Relaxed point defects in GaZr3N2 (P63/mmc)

Each is one defect in a periodic cell, named by the atoms that it adds and removes. Nearby atoms may have rearranged, and its site needn't be the most stable one. Unless it was free, the lattice is the bulk crystal's, which may come from another functional.

O in place of one N atom (Ga18N35OZr54), relaxed in r2SCAN:
108
Lattice="-9.7188 0 0 4.8594 -8.4167 0 0 0 19.4202" pbc="T T T"
Zr -4.857 -8.416 0.002
Zr -1.618 -8.415 0.001
Zr 1.623 -8.415 0.001
Zr -6.477 -5.609 0.002
Zr -3.236 -5.609 0.002
Zr 0.003 -5.61 0.002
Zr -8.096 -2.804 0.002
Zr -4.857 -2.805 0.001
Zr -1.617 -2.804 0.002
N -3.237 -7.48 1.313
N 0.003 -7.478 1.312
N 3.243 -7.48 1.313
N -4.857 -4.675 1.313
N -1.618 -4.675 1.315
N 1.623 -4.675 1.315
N -6.478 -1.87 1.312
N -3.236 -1.87 1.312
N 0.003 -1.868 1.315
Zr -4.857 -6.545 2.626
Zr -1.616 -6.546 2.629
Zr 1.622 -6.546 2.629
Zr -6.476 -3.738 2.629
Zr -3.237 -3.738 2.629
Zr 0.003 -3.739 2.625
Zr -8.095 -0.934 2.629
Zr -4.857 -0.934 2.619
Zr -1.618 -0.934 2.629
Ga -4.858 -8.411 4.854
Ga -6.473 -5.612 4.854
Ga -3.241 -5.612 4.854
Ga 0.003 -5.606 4.856
Ga -4.857 -2.787 4.851
Ga -1.614 -2.806 4.856
Ga 1.619 -2.806 4.856
Ga -6.462 -0.007 4.851
Ga -3.252 -0.007 4.851
Zr -1.619 -6.551 7.078
Zr 1.623 -6.55 7.078
Zr -4.857 -6.545 7.089
Zr -6.472 -3.738 7.078
Zr -3.243 -3.738 7.078
Zr 0.002 -3.74 7.099
Zr -8.093 -0.931 7.078
Zr -4.858 -0.934 7.096
Zr -1.622 -0.931 7.078
N -3.239 -7.48 8.406
N 0.002 -7.48 8.397
N 3.243 -7.48 8.407
N -4.857 -4.677 8.406
N -1.621 -4.676 8.4
N 1.624 -4.676 8.4
N -6.477 -1.869 8.397
N -3.238 -1.869 8.397
N 0.002 -1.866 8.4
Zr -1.622 -8.413 9.715
Zr 1.626 -8.413 9.714
Zr -3.196 -5.586 9.662
Zr 0.002 -5.617 9.724
Zr 3.2 -5.586 9.663
Zr -8.091 -2.801 9.724
Zr -4.858 -2.81 9.715
Zr -1.624 -2.801 9.724
Zr 0.002 -0.047 9.663
O -4.858 -6.545 10.968
N -1.629 -6.543 11.018
N 1.633 -6.543 11.018
N -6.474 -3.75 11.018
N -3.241 -3.75 11.018
N 0.002 -3.74 11.026
N -8.104 -0.926 11.018
N -4.858 -0.934 11.026
N -1.61 -0.926 11.018
Zr 0.002 -7.483 12.339
Zr -1.626 -4.679 12.335
Zr 1.63 -4.679 12.335
Zr -6.475 -1.868 12.34
Zr -3.24 -1.868 12.339
Zr 0.002 -1.86 12.335
Zr -3.221 -7.49 12.367
Zr 3.225 -7.49 12.368
Zr -4.857 -4.656 12.367
Ga -4.858 -8.414 14.574
Ga -1.62 -8.414 14.571
Ga 1.624 -8.414 14.571
Ga -6.476 -5.611 14.574
Ga -3.237 -5.61 14.574
Ga 0.002 -5.605 14.568
Ga -4.857 -2.807 14.571
Ga -1.613 -2.807 14.568
Ga 1.618 -2.806 14.568
Zr -3.237 -7.48 16.794
Zr 0.003 -7.478 16.797
Zr 3.242 -7.48 16.794
Zr -4.857 -4.674 16.794
Zr -1.616 -4.674 16.799
Zr 1.622 -4.674 16.798
Zr -6.478 -1.87 16.797
Zr -3.235 -1.87 16.797
Zr 0.003 -1.87 16.798
N -4.857 -6.545 18.112
N -1.618 -6.545 18.111
N 1.623 -6.545 18.111
N -6.476 -3.74 18.111
N -3.237 -3.74 18.111
N 0.003 -3.739 18.112
N -8.096 -0.933 18.111
N -4.857 -0.934 18.108
N -1.617 -0.933 18.111

Cu in place of one Ga atom (CuGa17N36Zr54), relaxed in r2SCAN:
108
Lattice="-9.7188 0 0 4.8594 -8.4167 0 0 0 19.4202" pbc="T T T"
Zr -4.857 -8.416 0.014
Zr -1.617 -8.415 0.006
Zr 1.622 -8.415 0.006
Zr -6.478 -5.61 0.006
Zr -3.236 -5.61 0.006
Zr 0.002 -5.61 0.004
Zr -8.097 -2.805 0.006
Zr -4.857 -2.804 0.007
Zr -1.617 -2.805 0.006
N -3.23 -7.476 1.324
N 0.002 -7.48 1.318
N 3.235 -7.476 1.324
N -4.857 -4.682 1.331
N -1.617 -4.675 1.318
N 1.622 -4.675 1.318
N -6.483 -1.866 1.331
N -3.231 -1.865 1.332
N 0.002 -1.877 1.324
Zr -4.857 -6.557 2.623
Zr -1.615 -6.543 2.631
Zr 1.619 -6.543 2.631
Zr -6.479 -3.741 2.637
Zr -3.235 -3.741 2.637
Zr 0.002 -3.743 2.631
Zr -8.107 -0.928 2.623
Zr -4.857 -0.931 2.637
Zr -1.607 -0.928 2.624
Cu -4.853 -8.413 4.856
Ga -1.662 -8.413 4.856
Ga 1.664 -8.412 4.856
Ga -3.257 -5.65 4.856
Ga 0.003 -5.61 4.856
Ga 3.262 -5.65 4.856
Ga -4.857 -2.804 4.856
Ga -1.594 -2.769 4.856
Ga 1.598 -2.767 4.856
Zr -4.857 -6.557 7.089
Zr -1.615 -6.543 7.081
Zr 1.619 -6.543 7.081
Zr -6.479 -3.741 7.075
Zr -3.235 -3.741 7.074
Zr 0.002 -3.743 7.081
Zr -8.107 -0.928 7.089
Zr -4.857 -0.931 7.075
Zr -1.607 -0.928 7.088
N -3.23 -7.476 8.388
N 0.002 -7.48 8.394
N 3.235 -7.476 8.388
N -4.857 -4.682 8.38
N -1.618 -4.675 8.394
N 1.622 -4.675 8.394
N -6.483 -1.866 8.38
N -3.231 -1.865 8.38
N 0.002 -1.877 8.388
Zr -4.857 -8.416 9.698
Zr -1.617 -8.415 9.706
Zr 1.622 -8.415 9.706
Zr -6.478 -5.61 9.706
Zr -3.236 -5.61 9.706
Zr 0.002 -5.61 9.708
Zr -8.097 -2.805 9.706
Zr -4.857 -2.804 9.705
Zr -1.617 -2.805 9.706
N -4.857 -6.544 11.023
N -1.615 -6.544 11.022
N 1.62 -6.544 11.021
N -6.477 -3.74 11.02
N -3.237 -3.74 11.02
N 0.002 -3.742 11.021
N -8.096 -0.934 11.023
N -4.857 -0.934 11.02
N -1.618 -0.934 11.023
Zr -3.24 -7.482 12.333
Zr 0.002 -7.483 12.333
Zr 3.245 -7.482 12.333
Zr -4.857 -4.674 12.331
Zr -1.62 -4.673 12.333
Zr 1.625 -4.673 12.333
Zr -6.477 -1.869 12.331
Zr -3.238 -1.869 12.331
Zr 0.002 -1.866 12.333
Ga -4.857 -8.416 14.566
Ga -6.471 -5.61 14.566
Ga -3.243 -5.61 14.566
Ga 0.002 -5.61 14.566
Ga -8.094 -2.799 14.566
Ga -4.857 -2.804 14.566
Ga -1.62 -2.799 14.566
Ga -6.48 -0.004 14.566
Ga -3.234 -0.004 14.566
Zr -3.24 -7.482 16.799
Zr 0.002 -7.483 16.799
Zr 3.245 -7.482 16.799
Zr -4.857 -4.674 16.801
Zr -1.62 -4.673 16.799
Zr 1.625 -4.673 16.799
Zr -6.477 -1.869 16.801
Zr -3.238 -1.869 16.801
Zr 0.002 -1.866 16.799
N -4.857 -6.544 18.109
N -1.615 -6.544 18.11
N 1.62 -6.544 18.111
N -6.477 -3.74 18.112
N -3.237 -3.74 18.112
N 0.002 -3.742 18.111
N -8.096 -0.934 18.109
N -4.857 -0.934 18.112
N -1.618 -0.934 18.109

Cu in place of one Zr atom (CuGa18N36Zr53), relaxed in r2SCAN:
108
Lattice="-9.7188 0 0 4.8594 -8.4167 0 0 0 19.4202" pbc="T T T"
Zr -4.857 -8.39 0.021
Zr -6.455 -5.622 0.021
Zr -3.259 -5.623 0.021
Zr 0.002 -5.612 0.01
Zr -8.094 -2.803 0.009
Zr -1.62 -2.803 0.01
N -3.174 -7.517 1.26
N 0.002 -7.477 1.314
N 3.179 -7.517 1.259
N -1.633 -4.684 1.315
N 1.638 -4.683 1.315
N -4.857 -4.601 1.26
N -6.48 -1.871 1.315
N -3.235 -1.871 1.314
N 0.003 -1.851 1.315
Zr -1.659 -6.563 2.597
Zr 1.664 -6.563 2.597
Zr -6.441 -3.767 2.597
Zr -3.273 -3.766 2.597
Zr 0.002 -3.74 2.612
Zr -8.102 -0.889 2.597
Zr -4.857 -0.934 2.624
Zr -1.612 -0.889 2.597
Cu -4.857 -6.545 3.412
Ga 0.002 -5.628 4.833
Ga -8.082 -2.796 4.833
Ga -1.633 -2.795 4.833
Ga -3.113 -5.538 4.862
Ga 3.118 -5.539 4.862
Ga -4.857 -2.797 4.852
Ga 0.002 -0.141 4.862
Ga -6.47 -0.002 4.852
Ga -3.243 -0.002 4.852
Zr -4.857 -6.545 7.095
Zr -1.613 -6.547 7.081
Zr 1.617 -6.547 7.081
Zr -6.478 -3.735 7.08
Zr -3.237 -3.734 7.08
Zr 0.002 -3.74 7.06
Zr -8.093 -0.937 7.08
Zr -4.857 -0.934 7.076
Zr -1.621 -0.937 7.081
N -3.24 -7.479 8.391
N 0.002 -7.482 8.403
N 3.244 -7.479 8.391
N -4.857 -4.677 8.391
N -1.615 -4.673 8.396
N 1.619 -4.673 8.396
N -6.476 -1.869 8.403
N -3.238 -1.869 8.403
N 0.002 -1.873 8.396
Zr -1.617 -8.416 9.708
Zr 1.622 -8.416 9.708
Zr -6.478 -5.609 9.708
Zr -3.236 -5.609 9.708
Zr 0.002 -5.608 9.709
Zr -4.857 -2.804 9.708
Zr -1.616 -2.805 9.709
Zr 1.62 -2.805 9.709
Zr -9.716 0 9.708
N -4.857 -6.545 11.015
N -1.614 -6.545 11.018
N 1.619 -6.545 11.019
N -6.479 -3.737 11.019
N -3.235 -3.737 11.018
N 0.002 -3.739 11.02
N -8.095 -0.937 11.019
N -4.857 -0.934 11.02
N -1.619 -0.937 11.019
Zr -3.239 -7.479 12.325
Zr 0.002 -7.48 12.34
Zr 3.244 -7.479 12.325
Zr -4.857 -4.677 12.325
Zr -1.619 -4.676 12.336
Zr 1.624 -4.676 12.336
Zr -6.477 -1.869 12.34
Zr -3.237 -1.869 12.34
Zr 0.002 -1.867 12.336
Ga -4.857 -8.396 14.563
Ga -1.636 -8.405 14.563
Ga 1.641 -8.405 14.563
Ga -6.46 -5.62 14.563
Ga -3.254 -5.619 14.563
Ga 0.002 -5.602 14.56
Ga -4.857 -2.826 14.563
Ga -1.611 -2.808 14.56
Ga 1.615 -2.808 14.56
Zr -3.244 -7.477 16.81
Zr 0.002 -7.471 16.782
Zr 3.248 -7.477 16.81
Zr -4.857 -4.682 16.81
Zr -1.622 -4.677 16.792
Zr 1.627 -4.677 16.792
Zr -6.485 -1.874 16.782
Zr -3.229 -1.874 16.782
Zr 0.002 -1.864 16.792
N -4.857 -6.545 18.105
N -1.615 -6.542 18.104
N 1.62 -6.542 18.103
N -6.481 -3.739 18.104
N -3.233 -3.739 18.104
N 0.002 -3.739 18.093
N -8.098 -0.938 18.104
N -4.857 -0.934 18.051
N -1.616 -0.938 18.104
Zr -4.857 -2.776 19.37
Zr -6.452 -0.013 19.37
Zr -3.262 -0.013 19.37

Cu in place of one N atom (CuGa18N35Zr54), relaxed in r2SCAN:
108
Lattice="-9.7188 0 0 4.8594 -8.4167 0 0 0 19.4202" pbc="T T T"
Zr -1.621 -8.413 0.014
Zr 1.626 -8.413 0.014
Zr 0.002 -5.609 0.013
Zr -8.097 -2.805 0.013
Zr -4.857 -2.809 0.014
Zr -1.617 -2.805 0.013
N -3.24 -7.479 1.313
N 0.002 -7.478 1.32
N 3.245 -7.479 1.313
N -4.857 -4.678 1.313
N -1.621 -4.677 1.319
N 1.626 -4.677 1.319
N -6.479 -1.87 1.32
N -3.235 -1.87 1.32
N 0.002 -1.865 1.319
Zr -4.857 -6.545 2.616
Zr -1.619 -6.546 2.631
Zr 1.624 -6.546 2.631
Zr -6.475 -3.741 2.631
Zr -3.239 -3.741 2.631
Zr 0.002 -3.74 2.623
Zr -8.097 -0.932 2.631
Zr -4.857 -0.934 2.618
Zr -1.617 -0.932 2.631
Ga 0.002 -5.597 4.841
Ga -4.857 -2.789 4.846
Ga -1.606 -2.811 4.841
Ga 1.61 -2.811 4.841
Ga -6.464 -0.006 4.846
Ga -3.251 -0.007 4.846
Ga -4.857 -8.396 4.852
Ga -6.46 -5.62 4.852
Ga -3.255 -5.62 4.852
Zr -4.857 -6.545 7.118
Zr -1.619 -6.548 7.059
Zr 1.624 -6.548 7.059
Zr -6.474 -3.739 7.059
Zr -3.24 -3.739 7.059
Zr 0.002 -3.739 7.07
Zr -8.095 -0.931 7.059
Zr -4.857 -0.934 7.09
Zr -1.619 -0.931 7.059
N -1.599 -4.664 8.347
N 1.604 -4.664 8.347
N 0.002 -1.89 8.347
N -3.214 -7.493 8.364
N 0.002 -7.48 8.37
N 3.219 -7.493 8.364
N -4.857 -4.648 8.364
N -6.477 -1.869 8.37
N -3.237 -1.869 8.37
Zr -3.17 -5.571 9.62
Zr 3.175 -5.571 9.62
Zr 0.002 -0.076 9.62
Zr -1.626 -8.411 9.7
Zr 1.63 -8.411 9.699
Zr 0.002 -5.624 9.707
Zr -8.084 -2.797 9.707
Zr -4.857 -2.814 9.7
Zr -1.63 -2.797 9.707
N -1.582 -6.553 11.017
N 1.587 -6.553 11.017
N -6.488 -3.705 11.017
N -3.226 -3.705 11.017
N 0.002 -3.739 11.04
N -8.072 -0.961 11.017
N -1.642 -0.961 11.017
N -4.857 -0.934 11.005
Cu -4.857 -6.545 11.26
Zr 0.002 -7.506 12.348
Zr -1.637 -4.686 12.305
Zr 1.642 -4.686 12.305
Zr -6.455 -1.856 12.348
Zr -3.259 -1.856 12.348
Zr 0.002 -1.846 12.305
Zr -3.046 -7.591 12.414
Zr 3.051 -7.591 12.413
Zr -4.857 -4.454 12.414
Ga -3.224 -5.602 14.578
Ga 0.002 -5.577 14.563
Ga 3.229 -5.602 14.578
Ga -1.589 -2.821 14.563
Ga 1.594 -2.821 14.563
Ga -4.857 -2.684 14.631
Ga -6.373 -0.059 14.631
Ga -3.34 -0.058 14.631
Ga 0.002 -0.014 14.578
Zr -3.235 -7.482 16.78
Zr 0.002 -7.465 16.827
Zr 3.24 -7.482 16.78
Zr -4.857 -4.672 16.78
Zr -1.613 -4.672 16.814
Zr 1.617 -4.672 16.814
Zr -6.49 -1.877 16.827
Zr -3.224 -1.877 16.827
Zr 0.002 -1.875 16.814
N -4.857 -6.545 18.1
N -1.624 -6.545 18.118
N 1.629 -6.545 18.118
N -6.473 -3.745 18.118
N -3.241 -3.745 18.118
N 0.002 -3.739 18.127
N -8.1 -0.928 18.118
N -4.857 -0.934 18.12
N -1.614 -0.928 18.118
Zr -4.857 -8.415 19.418
Zr -6.476 -5.61 19.418
Zr -3.238 -5.61 19.418

One Zr vacancy (Ga18N36Zr53), relaxed in r2SCAN:
107
Lattice="-9.7188 0 0 4.8594 -8.4167 0 0 0 19.4202" pbc="T T T"
Zr -4.859 -8.387 0.034
Zr -6.454 -5.626 0.034
Zr -3.265 -5.626 0.034
Zr 0 -5.611 0.006
Zr -1.62 -2.806 0.006
Zr 1.62 -2.806 0.006
N -3.169 -7.523 1.278
N 0 -7.473 1.316
N 3.169 -7.523 1.278
N -1.631 -4.683 1.316
N 1.631 -4.683 1.316
N -4.859 -4.594 1.278
N -6.487 -1.875 1.316
N -3.232 -1.875 1.316
N 0 -1.857 1.316
Zr -1.653 -6.568 2.586
Zr 1.653 -6.568 2.586
Zr -6.444 -3.759 2.586
Zr -3.275 -3.759 2.586
Zr 0 -3.741 2.622
Zr -8.097 -0.895 2.586
Zr -4.859 -0.935 2.626
Zr -1.622 -0.895 2.586
Ga -1.622 -8.415 4.845
Ga 1.622 -8.415 4.845
Ga 0 -5.663 4.834
Ga -3.023 -5.486 4.847
Ga 3.023 -5.486 4.847
Ga -8.054 -2.779 4.834
Ga -4.859 -2.808 4.845
Ga -1.665 -2.779 4.834
Ga 0 -0.25 4.847
Zr 0 -3.741 7.033
Zr -1.617 -6.552 7.09
Zr 1.617 -6.552 7.09
Zr -4.859 -6.546 7.068
Zr -6.476 -3.735 7.09
Zr -3.243 -3.735 7.09
Zr -8.093 -0.935 7.09
Zr -4.859 -0.935 7.063
Zr -1.626 -0.935 7.09
N -3.246 -7.478 8.387
N 0 -7.481 8.404
N 3.246 -7.478 8.387
N -4.859 -4.683 8.387
N -1.612 -4.671 8.393
N 1.612 -4.671 8.393
N -6.48 -1.871 8.404
N -3.239 -1.871 8.404
N 0 -1.88 8.393
Zr -4.859 -8.414 9.701
Zr -6.477 -5.613 9.701
Zr -3.242 -5.613 9.701
Zr 0 -5.606 9.716
Zr -4.859 -2.804 9.707
Zr -1.616 -2.808 9.716
Zr 1.616 -2.808 9.716
Zr -6.478 -0.001 9.707
Zr -3.241 -0.001 9.707
N -4.859 -6.546 11.013
N -1.618 -6.545 11.017
N 1.618 -6.545 11.017
N -6.481 -3.74 11.017
N -3.238 -3.74 11.017
N 0 -3.741 11.021
N -8.099 -0.937 11.017
N -4.859 -0.935 11.02
N -1.62 -0.937 11.017
Zr -3.241 -7.481 12.321
Zr 0 -7.483 12.341
Zr 3.241 -7.481 12.321
Zr -4.859 -4.677 12.321
Zr -1.621 -4.677 12.336
Zr 1.621 -4.677 12.336
Zr -6.478 -1.869 12.341
Zr -3.241 -1.869 12.341
Zr 0 -1.869 12.336
Ga -4.859 -8.396 14.562
Ga -1.645 -8.402 14.564
Ga 1.645 -8.402 14.564
Ga -6.461 -5.622 14.562
Ga -3.258 -5.622 14.562
Ga 0 -5.609 14.559
Ga -4.859 -2.834 14.564
Ga -1.618 -2.807 14.559
Ga 1.618 -2.807 14.559
Zr -3.249 -7.476 16.813
Zr 0 -7.473 16.785
Zr 3.249 -7.476 16.813
Zr -4.859 -4.687 16.813
Zr -1.625 -4.679 16.79
Zr 1.625 -4.679 16.79
Zr -6.487 -1.875 16.785
Zr -3.232 -1.875 16.785
Zr 0 -1.864 16.79
N -4.859 -0.935 18.049
N -4.859 -6.546 18.113
N -1.62 -6.541 18.103
N 1.62 -6.541 18.103
N -6.483 -3.743 18.103
N -3.235 -3.743 18.103
N 0 -3.741 18.094
N -8.103 -0.938 18.103
N -1.615 -0.938 18.103
Zr -4.859 -2.778 19.359
Zr -6.455 -0.014 19.359
Zr -3.264 -0.014 19.359

One N vacancy (Ga18N35Zr54), relaxed in r2SCAN:
107
Lattice="-9.7188 0 0 4.8594 -8.4167 0 0 0 19.4202" pbc="T T T"
Zr -3.238 -5.61 0.006
Zr 0 -5.613 0.005
Zr 3.238 -5.61 0.006
Zr -8.098 -2.805 0.005
Zr -4.859 -2.806 0.003
Zr -1.621 -2.805 0.005
Zr -6.479 0 0.003
Zr -3.239 0 0.003
Zr 0 -0.002 0.006
N -3.239 -7.482 1.315
N 0 -7.48 1.314
N 3.239 -7.482 1.315
N -4.859 -4.675 1.315
N -1.62 -4.676 1.318
N 1.62 -4.676 1.318
N -6.481 -1.871 1.314
N -3.238 -1.871 1.314
N 0 -1.87 1.318
Zr -4.859 -6.546 2.624
Zr -1.621 -6.547 2.635
Zr 1.621 -6.547 2.635
Zr -6.478 -3.741 2.635
Zr -3.241 -3.741 2.635
Zr 0 -3.741 2.626
Zr -8.099 -0.934 2.635
Zr -4.859 -0.935 2.619
Zr -1.62 -0.934 2.635
Ga -4.859 -8.401 4.863
Ga -6.466 -5.619 4.863
Ga -3.253 -5.619 4.863
Ga 0 -5.596 4.859
Ga -4.859 -2.783 4.856
Ga -1.606 -2.813 4.859
Ga 1.606 -2.813 4.859
Ga -6.46 -0.011 4.856
Ga -3.259 -0.011 4.856
Zr -4.859 -6.546 7.125
Zr -1.626 -6.55 7.085
Zr 1.626 -6.55 7.085
Zr -6.473 -3.745 7.085
Zr -3.246 -3.745 7.085
Zr 0 -3.741 7.104
Zr -8.099 -0.928 7.085
Zr -4.859 -0.935 7.107
Zr -1.62 -0.928 7.085
N -3.226 -7.489 8.39
N 0 -7.485 8.392
N 3.226 -7.489 8.39
N -4.859 -4.66 8.39
N -1.622 -4.677 8.383
N 1.622 -4.677 8.383
N -6.476 -1.869 8.392
N -3.243 -1.869 8.392
N 0 -1.868 8.383
Zr -1.63 -8.411 9.721
Zr 1.63 -8.411 9.721
Zr -3.193 -5.584 9.656
Zr 0 -5.625 9.729
Zr 3.193 -5.584 9.656
Zr -8.087 -2.799 9.729
Zr -4.859 -2.817 9.721
Zr -1.631 -2.799 9.729
Zr 0 -0.054 9.656
N -1.608 -6.554 11.028
N 1.608 -6.554 11.028
N -6.478 -3.727 11.028
N -3.241 -3.727 11.028
N 0 -3.741 11.044
N -8.086 -0.941 11.028
N -4.859 -0.935 11.029
N -1.632 -0.941 11.028
Zr -3.211 -7.498 12.342
Zr 0 -7.49 12.346
Zr 3.211 -7.498 12.342
Zr -1.644 -4.69 12.316
Zr 1.644 -4.69 12.316
Zr -4.859 -4.643 12.342
Zr -6.472 -1.866 12.346
Zr -3.247 -1.866 12.346
Zr 0 -1.842 12.316
Ga -4.859 -8.398 14.571
Ga -1.638 -8.406 14.572
Ga 1.638 -8.406 14.572
Ga -6.463 -5.621 14.571
Ga -3.256 -5.621 14.571
Ga 0 -5.589 14.561
Ga -4.859 -2.826 14.572
Ga -1.601 -2.817 14.561
Ga 1.601 -2.817 14.561
Zr -3.239 -7.482 16.8
Zr 0 -7.476 16.791
Zr 3.239 -7.482 16.8
Zr -4.859 -4.675 16.8
Zr -1.618 -4.675 16.801
Zr 1.618 -4.675 16.801
Zr -6.484 -1.873 16.791
Zr -3.234 -1.873 16.791
Zr 0 -1.873 16.801
N -4.859 -6.546 18.115
N -1.62 -6.547 18.112
N 1.62 -6.547 18.112
N -6.479 -3.74 18.112
N -3.24 -3.74 18.112
N 0 -3.741 18.115
N -8.099 -0.935 18.112
N -4.859 -0.935 18.104
N -1.62 -0.935 18.112
